Relaxed structures: amorphous Si66Zr19La15 oxynitride with 16% N

A learned potential made each cell by melting and quenching, and DFT then relaxed it at 0 K.

A cell of the glass, with its volume free (La6N10O54Si23Zr7), relaxed in r2SCAN+rVV10:
100
Lattice="11.0794 0 0 0 11.0794 0 0 0 11.0794" pbc="T T T"
O 2.741 3.383 0.208
O 11.024 4.871 0.338
O 5.726 0.426 0.552
Si 8.506 7.997 0.615
Si 9.804 3.805 0.651
Si 5.795 2.028 0.911
Zr 1.891 5.048 0.937
O 2.55 6.947 0.885
O 10.311 2.31 0.981
N 9.459 9.315 1.046
La 1.552 9.238 1.447
O 7.237 2.33 1.603
Si 6.144 6.442 1.602
O 8.828 4.397 1.771
La 9.069 0.518 1.936
N 7.674 7.179 1.902
O 3.598 10.072 2.032
O 4.897 7.362 2.108
O 4.725 2.11 2.173
O 6.06 4.973 2.312
O 3.396 5.218 2.532
Zr 4.799 0.13 2.831
O 1.037 4.504 2.847
O 10.167 6.314 2.958
Si 3.657 6.751 3.007
O 7.044 10.812 3.043
Zr 7.443 3.869 3.082
O 0.866 10.577 3.245
Si 8.635 6.846 3.267
O 2.346 7.596 3.477
Si 10.865 5.053 3.664
La 3.201 3.254 3.816
O 9.938 3.687 4
O 8.939 8.248 4.011
O 0.964 1.931 4.116
N 3.357 0.728 4.216
O 7.932 5.675 4.178
Si 1.684 0.381 4.306
O 6.17 8.791 4.349
O 4.489 6.661 4.494
Si 6.976 10.191 4.533
O 6.601 2.793 4.675
O 9.548 1.32 4.837
Si 10.688 2.47 4.824
O 5.873 0.201 5.189
O 0.149 5.561 5.208
Si 5.052 7.998 5.216
Si 9.172 8.699 5.561
N 8.294 10.185 5.568
O 10.759 9.139 5.743
N 3.858 8.982 5.849
Si 6.264 1.743 5.893
O 3.423 3.97 5.864
La 1.822 7.627 5.868
N 1.636 11.008 5.975
Si 8.941 0.551 6.236
O 0.072 3.112 6.23
Zr 3.78 0.004 6.322
O 8.687 7.58 6.542
Si 0.018 4.696 6.647
La 7.401 5.665 6.637
O 7.681 1.49 6.692
O 5.709 7.564 6.674
N 4.85 1.877 6.774
Si 0.289 10.363 6.762
Si 4.349 3.496 7.124
N 10.186 0.339 7.318
O 5.671 4.402 7.273
O 1.464 5.214 7.256
O 9.671 4.901 7.379
Si 4.564 8.447 7.616
O 3.139 7.6 7.935
O 0.953 9.326 7.86
N 4.707 10.095 8.069
O 10.93 6.93 8.441
N 3.375 3.55 8.598
Si 1.933 4.476 8.676
O 0.554 3.708 9.001
O 7.651 6.216 9
Si 0.199 8.391 8.989
O 5.236 7.647 9.116
O 9.92 9.186 9.37
Zr 9.703 5.617 9.461
La 10.546 1.709 9.55
O 3.403 1.183 9.918
O 2.214 5.576 9.852
Si 6.582 7.089 9.862
Zr 3.145 7.426 10.049
Zr 4.603 10.704 10.027
Si 3.708 2.778 10.118
O 9.135 3.745 10.218
O 1.25 8.245 10.189
O 8.887 0.332 10.569
O 7.287 8.362 10.609
O 5.268 2.874 10.697
O 3.536 9.28 10.703
Si 9.891 10.122 10.695
O 9.395 6.869 10.927
O 0.27 10.845 10.908
O 5.904 6.209 11.074

A cell of the glass, with its volume free (La5N11O55Si25Zr7), relaxed in r2SCAN+rVV10:
103
Lattice="11.1041 0 0 0 11.1041 0 0 0 11.1041" pbc="T T T"
O 0.105 1.278 0.126
O 2.603 8.851 0.257
O 8.389 1.688 0.409
O 3.694 2.722 0.406
O 7.152 4.057 0.384
O 3.015 5.525 0.413
O 6.248 6.602 0.414
Zr 1.503 10.578 0.43
Si 11.09 2.806 0.623
Si 2.701 3.989 0.772
O 6.901 10.802 0.949
Zr 6.573 8.494 1.296
O 10.282 7.968 1.487
Si 7.86 0.832 1.659
O 2.312 0.68 1.961
O 10.968 2.982 2.193
O 9.105 0.086 2.337
O 2.554 3.883 2.421
La 2.958 7.553 2.379
N 1.124 9.635 2.354
N 4.949 8.784 2.464
O 7.144 1.777 2.715
Si 11.021 8.583 2.791
O 4.962 0.471 2.93
O 5.044 3.194 2.921
N 7.669 8.902 2.987
O 4.283 5.823 3.051
Si 3.927 4.307 3.242
Si 1.98 10.8 3.192
Si 5.705 1.809 3.486
Si 4.765 10.069 3.532
Si 8.742 10.059 3.478
O 0.626 7.345 3.602
O 10.163 9.416 3.879
O 3.168 9.987 3.96
La 0.455 3.028 4.267
O 1.319 0.544 4.476
O 7.234 4.463 4.532
O 1.379 5.052 4.848
O 8.34 10.958 4.833
O 9.05 2.502 4.95
O 3.701 4.018 4.871
O 9.987 4.781 5.009
O 5.539 10.015 4.971
N 5.763 1.866 5.175
La 7.048 7.942 5.225
Si 8.577 4.062 5.3
Zr 11.003 6.589 5.324
O 9.276 7.286 5.288
Si 8.92 1.062 5.754
Zr 5.709 3.87 5.819
Si 2.62 4.772 5.948
O 5.578 6.207 5.894
Si 0.817 0.057 5.96
O 10.515 0.837 6.08
O 2.895 6.443 6.082
O 0.703 9.558 6.122
Zr 5.912 0.176 6.564
O 1.792 3.493 6.641
Si 4.331 6.4 6.919
N 8.018 4.188 6.972
O 6.966 9.595 7.04
N 7.971 1.238 7.111
O 1.751 0.601 7.187
N 4.042 4.718 7.307
O 0.43 7.353 7.384
O 7.875 7.072 7.579
Si 0.359 9.009 7.657
O 4.199 10.899 7.66
Si 7.554 2.701 7.829
N 5.881 2.851 7.784
Si 8.33 5.585 8.007
O 9.948 5.508 8.15
O 4.429 7.439 8.102
N 9.958 9.541 8.162
Si 2.706 10.891 8.3
O 1.799 9.454 8.447
O 10.936 2.418 8.548
Si 4.75 3.82 8.544
Zr 1.453 3.294 8.595
Zr 8.089 8.897 8.578
O 1.362 5.327 8.758
Si 0.087 6.348 8.761
O 3.573 2.767 9.059
O 8.169 2.736 9.326
La 9.8 0.604 9.41
O 7.669 5.415 9.47
O 7.495 10.801 9.465
O 5.198 4.763 9.8
La 2.937 7.268 9.844
N 2.626 0.503 9.86
N 0.115 7.299 10.075
Si 3.806 1.63 10.306
O 5.293 0.969 10.351
Si 6.252 10.756 10.504
Si 6.518 5.313 10.63
O 8.619 8.353 10.57
O 5.683 9.262 10.553
Si 8.35 3.185 10.876
O 10.823 9.857 10.863
O 9.868 3.687 11.041
Si 10.22 8.313 10.973
O 1.324 3.56 11.061

A cell of the glass, with its volume free (La6N10O54Si24Zr6), relaxed in r2SCAN+rVV10:
100
Lattice="10.9456 0 0 0 10.9456 0 0 0 10.9456" pbc="T T T"
Si 10.393 2.493 0.102
O 7.072 8.564 0.058
Si 4.223 0.839 0.249
Si 7.633 3.484 0.332
Si 6.599 6.994 0.308
N 2.624 0.216 0.538
Si 2.536 5.032 0.51
O 7.992 6.272 0.691
O 4.822 10.2 0.749
Si 3.253 9.562 0.766
O 0.117 10.116 0.872
N 9.253 3.466 0.951
N 0.957 5.327 1.063
Si 1.143 0.406 1.281
O 4.67 1.935 1.328
O 8.354 10.862 1.279
N 0.352 1.874 1.35
O 6.688 4.014 1.542
O 5.668 7.201 1.603
N 3.698 4.964 1.698
N 2.946 8.702 2.19
La 6.534 9.585 2.371
Zr 4.889 3.612 2.492
Zr 9.943 10.014 2.545
Si 0.784 5.37 2.763
Zr 10.016 2.704 2.932
Zr 3.946 6.666 2.89
O 8.591 8.629 2.873
O 1.322 10.905 2.887
La 7.675 6.07 3.178
O 10.347 6.177 3.206
O 0.513 3.884 3.437
Si 1.922 9.435 3.352
O 2.027 6.111 3.521
O 0.449 8.727 3.705
N 9.517 0.763 3.761
O 5.287 5.325 3.751
O 8.464 3.749 4.014
O 6.028 7.966 3.992
O 3.624 3.06 4.093
O 6.117 2.703 4.438
O 2.727 9.762 4.721
O 7.052 10.735 4.722
O 4.631 0.666 4.972
Zr 10.584 7.235 5.013
O 3.752 7.275 4.972
Si 8.541 0.49 5.088
Si 4.608 2.294 5.082
Si 7.507 3.203 5.214
O 8.704 6.616 5.202
Si 5.236 7.798 5.388
Si 5.776 10.768 5.757
O 1.974 1.201 5.861
O 8.141 1.855 5.878
Si 2.221 10.525 6.046
La 3.676 5.197 6.105
O 0.863 5.991 6.064
O 5.256 9.276 6.083
O 9.089 10.385 6.21
O 0.726 9.908 6.273
O 0.564 3.478 6.401
O 5.747 6.662 6.4
O 7.187 4.151 6.465
O 4.496 2.916 6.551
Si 1.079 2.038 6.919
O 10.052 7.83 6.994
Si 10.434 10.58 7.088
O 5.955 0.444 7.233
Si 0.389 4.921 7.185
O 10.689 1.211 7.265
La 7.858 6.242 7.318
O 3.114 10.281 7.352
O 9.971 5.192 7.979
O 1.953 2.22 8.296
O 1.649 4.794 8.272
O 3.575 7.32 8.297
O 4.611 4.823 8.368
La 5.932 2.722 8.48
Si 10.42 8.278 8.509
O 6.403 8.807 8.492
O 10.408 9.904 8.542
Zr 4.742 10.16 8.474
Si 1.696 3.477 9.265
Si 4.36 6.139 9.25
N 0.703 7.519 9.332
O 8.89 7.97 9.261
Si 2.357 7.543 9.523
Si 7.598 9.013 9.528
N 4.692 0.887 9.582
O 7.869 10.59 9.611
O 7.515 4.161 9.803
O 0.174 3.408 9.884
O 5.819 6.512 9.914
O 9.65 1.319 10.214
O 3.106 8.894 10.202
N 3.065 6.233 10.368
O 2.684 3.635 10.506
La 10.058 5.705 10.533
Si 8.291 0.663 10.791
O 7.206 1.889 10.889

A cell of the glass, with its volume free (La5N11O55Si24Zr8), relaxed in r2SCAN+rVV10:
103
Lattice="11.2168 0 0 0 11.2168 0 0 0 11.2168" pbc="T T T"
N 6.278 4.903 0.029
N 3.159 3.719 0.06
O 1.041 8.937 0.059
N 10.524 10.959 0.117
O 6.272 0.025 0.16
Si 10.784 1.375 0.155
La 5.555 2.696 0.201
O 5.936 7.616 0.249
Si 2.413 8.069 0.195
O 10.665 5.05 0.466
O 8.406 6.472 0.475
O 3.582 1.078 0.617
Si 2.48 2.276 0.604
Si 6.731 6.335 0.796
O 7.776 1.882 1.262
Si 9.442 5.589 1.408
Si 6.999 0.392 1.523
O 10.408 1.771 1.736
O 2.709 7.916 1.786
La 2.535 5.351 1.865
O 1.955 2.538 2.13
Si 8.993 2.535 2.148
N 8.702 4.228 2.153
N 8.119 10.703 2.337
O 5.719 0.888 2.439
O 6.723 6.065 2.409
La 10.431 10.301 2.516
O 9.934 6.647 2.55
Si 7.297 4.724 3.119
O 1.489 0.101 3.322
O 6.228 3.517 3.26
O 3.931 5.847 3.481
Si 1.888 1.693 3.589
O 8.974 2.079 3.731
O 0.642 5.44 3.732
O 0.391 8.249 3.696
La 2.6 9.178 3.815
Si 10.882 6.824 3.873
O 6.468 9.246 3.882
Si 7.554 10.45 3.893
Zr 5.464 1.847 4.175
N 0.523 2.5 4.281
N 3.349 2.071 4.408
O 7.848 5.195 4.551
O 8.949 9.906 4.623
O 6.915 0.45 4.826
Si 10.131 2.354 4.848
Si 0.571 4.152 4.835
Si 4.3 6.246 4.987
O 5.512 7.308 5.179
O 4.251 9.726 5.19
Si 5.646 8.923 5.256
N 10.163 3.981 5.407
N 10.077 6.672 5.395
O 2.976 7.122 5.547
Si 9.062 5.254 5.596
O 1.822 4.335 5.775
O 4.578 4.958 5.912
O 9.863 1.248 6.01
O 5.3 2.223 6.214
Zr 3.52 3.322 6.195
O 10.879 9.12 6.529
O 6.577 9.521 6.478
Zr 8.575 9.718 6.614
Si 10.273 7.553 6.876
O 1.305 0.107 6.986
O 8.323 5.163 7.023
Si 2.92 7.417 7.183
O 2.031 8.762 7.288
Si 0.875 9.841 7.446
N 8.741 7.994 7.504
La 6.135 0.665 7.641
Si 9.509 1.391 7.602
O 4.37 7.817 7.729
O 8.408 2.576 7.768
O 8.601 0.063 7.914
O 2.309 6.155 7.948
O 2.78 2.973 8.095
O 10.851 6.807 8.17
Si 8.204 4.12 8.259
O 10.792 1.594 8.494
Zr 1.592 1.402 8.588
O 6.624 4.036 8.71
O 0.273 9.985 8.939
O 5.612 9.921 9.12
O 6.924 6.656 9.177
O 2.786 0.078 9.297
O 4.546 5.667 9.349
Zr 9.093 6.974 9.313
N 9.195 4.791 9.427
O 5.161 1.43 9.484
Zr 2.559 4.917 9.496
Zr 5.277 8.021 9.484
O 0.701 4.106 9.608
Si 6.084 5.279 9.624
Si 10.459 4.12 10.281
O 9.847 8.471 10.396
Si 10.996 9.609 10.445
Zr 4.386 10.966 10.424
O 3.619 8.842 10.605
O 9.955 2.616 10.709
O 1.16 1.71 10.942
O 2.264 6.506 10.903

A cell of the glass, with its volume free (La6N10O54Si24Zr6), relaxed in r2SCAN+rVV10:
100
Lattice="10.9243 0 0 0 10.9243 0 0 0 10.9243" pbc="T T T"
Si 4.416 6.096 0.027
Si 10.62 0.085 0.244
Zr 10.365 3.071 0.221
O 1.024 10.059 0.256
Si 2.626 10.311 0.352
O 1.406 3.66 0.545
O 2.858 0.921 0.928
Si 1.977 5.14 1.055
O 5.805 0.897 1.383
O 3.421 9.377 1.449
O 4.935 6.745 1.473
N 10.6 1.013 1.64
O 0.838 6.054 1.738
La 6.48 8.679 2.042
O 7.342 2.801 2.064
N 9.887 3.508 2.241
O 3.077 4.81 2.258
O 7.878 10.732 2.259
Si 7.049 1.215 2.451
N 8.039 5.638 2.453
Si 8.338 4.002 2.728
Si 10.549 2.112 2.919
Zr 2.594 1.086 3.062
O 1.403 10.188 3.184
Zr 4.224 6.122 3.287
Si 0.815 6.423 3.33
Zr 3.077 9.055 3.433
La 9.944 9.869 3.398
O 4.102 2.352 3.55
Si 8.794 6.655 3.626
O 2.336 7.12 3.605
N 10.393 7.398 3.59
N 1.147 2.406 3.652
N 5.089 8.064 3.936
N 7.863 8.105 3.892
O 6.978 1.27 4.113
O 9.584 1.428 4.131
O 0.936 5.089 4.246
O 8.126 3.596 4.335
O 5.091 4.728 4.329
N 3.655 10.69 4.457
Si 4.409 3.308 4.809
Si 1.318 3.63 4.819
Si 8.223 2.041 4.871
Si 6.501 8.056 4.997
O 8.916 5.937 5.134
N 2.878 3.552 5.617
O 10.273 9.931 5.828
O 5.538 2.94 5.931
O 6.923 9.421 5.911
O 1.63 0.433 6.02
O 0.192 3.432 6.002
O 6.474 6.851 6.056
Si 3.202 10.838 6.06
O 1.178 7.397 6.334
O 8.298 2.229 6.44
La 7.314 4.765 6.366
La 9.88 7.598 6.371
Si 0.33 10.783 6.785
O 4.02 0.944 6.964
O 3.186 9.498 7.022
Si 2.862 3.883 7.31
O 10.54 1.205 7.386
O 2.768 5.488 7.45
Si 7.095 9.826 7.447
Si 0.147 2.779 7.471
O 6.981 0.486 7.657
Zr 5.485 1.961 7.721
Si 1.693 6.657 7.659
O 1.655 3.031 8.076
O 0.832 9.915 8.089
O 4.12 3.46 8.243
O 0.338 5.886 8.2
O 8.536 9.364 8.214
O 8.602 5.871 8.346
O 5.947 9.021 8.258
Si 2.343 9.326 8.408
O 7.005 3.233 8.473
O 9.985 3.349 8.495
Zr 8.522 1.835 8.733
O 2.238 7.751 8.727
Si 10 6.027 9.193
O 10.019 7.654 9.529
Si 8.932 8.815 9.747
O 3.051 10.055 9.701
O 5.072 1.355 9.789
Si 5.972 8.523 9.761
O 5.124 7.185 9.918
O 10.449 1.22 10.007
O 7.551 0.575 10.139
O 7.511 8.136 10.309
La 7.481 4.874 10.404
O 8.467 2.921 10.548
O 9.977 5.145 10.532
La 3.556 3.053 10.579
Si 6.072 0.484 10.723
N 2.853 5.669 10.673
O 5.266 4.684 10.82
O 5.634 9.78 10.755
O 9.485 9.824 10.873

A cell of the glass, with its volume free (La4N10O53Si24Zr7), relaxed in r2SCAN+rVV10:
98
Lattice="11.168 0 0 0 11.168 0 0 0 11.168" pbc="T T T"
N 8.804 5.966 0.043
Si 6.637 9.276 0.202
N 10.671 4.032 0.598
O 9.559 0.211 0.7
Si 9.018 7.566 0.741
Si 2.829 4.206 0.754
Si 0.225 2.641 1.103
O 7.571 8.265 1.07
O 5.669 10.178 1.105
O 7.342 4.116 1.209
O 4.455 7.301 1.178
O 1.824 7.867 1.18
Si 1.599 9.492 1.323
O 4.16 1.18 1.521
O 4.101 3.539 1.512
O 1.842 3.035 1.566
O 2.475 5.537 1.559
Si 3.029 7.016 1.864
Si 4.496 10.805 1.995
N 3.053 9.994 2.06
O 9.823 7.343 2.219
O 10.66 2.082 2.446
Si 3.19 2.227 2.384
La 6.248 2.643 2.547
La 9.444 4.821 2.498
N 0.521 9.696 2.676
N 7.514 0.542 2.815
Zr 9.438 0.149 2.889
O 2.101 1.254 3.205
Si 10.556 8.505 3.248
O 3.307 7.156 3.475
O 5.029 11.143 3.515
O 9.341 9.473 3.669
O 3.956 2.683 3.804
O 8.177 3.378 3.829
Zr 2.15 10.533 3.913
O 0.075 4.759 3.965
Si 6.588 11.162 4.162
O 0.128 7.602 4.383
O 4.459 4.989 4.555
O 9.518 1.175 4.666
La 0.388 2.557 4.842
Si 4.077 6.549 4.8
Si 8.343 2.262 5.019
N 6.78 9.831 5.099
N 6.758 1.566 5.17
Si 3.763 3.631 5.155
Zr 0.884 5.987 5.289
O 5.488 7.144 5.324
O 1.094 0.332 5.402
O 2.206 4.068 5.446
O 3.358 10.035 5.455
O 2.869 6.733 5.919
O 9.153 3.029 6.233
N 4.459 2.858 6.472
O 7.416 5.41 6.503
Si 5.809 1.87 6.575
O 10.704 5.526 6.609
Si 6.251 6.529 6.703
Si 3.918 10.519 6.873
O 5.274 0.307 6.998
Si 1.218 0.509 7.016
Zr 6.846 9.711 6.97
O 1.028 2.072 7.313
Zr 9.08 4.671 7.33
O 8.611 10.582 7.348
O 6.994 7.783 7.394
O 2.739 0.2 7.629
O 4.987 6.004 7.576
O 0.243 10.56 7.568
O 4.492 9.222 7.661
O 6.88 2.274 7.774
Zr 3.528 7.432 7.932
O 1.666 7.842 8.232
Si 9.936 10.217 8.156
O 10.095 8.641 8.471
La 3.105 2.804 8.569
O 9.841 4.458 9.135
Si 6.652 2.565 9.378
N 9.935 0.072 9.533
O 5.093 2.377 9.649
O 7.275 4.065 9.674
Zr 0.358 8.155 9.765
O 3.694 6.892 9.855
O 7.654 1.617 10.301
O 0.209 6.263 10.287
O 5.745 8.413 10.342
O 2.625 4.091 10.37
O 7.522 10.23 10.42
Si 8.553 0.291 10.49
Si 10.278 5.12 10.547
Si 4.952 7.078 10.812
Si 11.02 0.049 10.861
O 5.995 5.868 10.896
Si 7.341 5.01 11.023
N 0.996 9.993 10.977
O 9.935 8.527 11.083
O 0.555 1.49 11.166
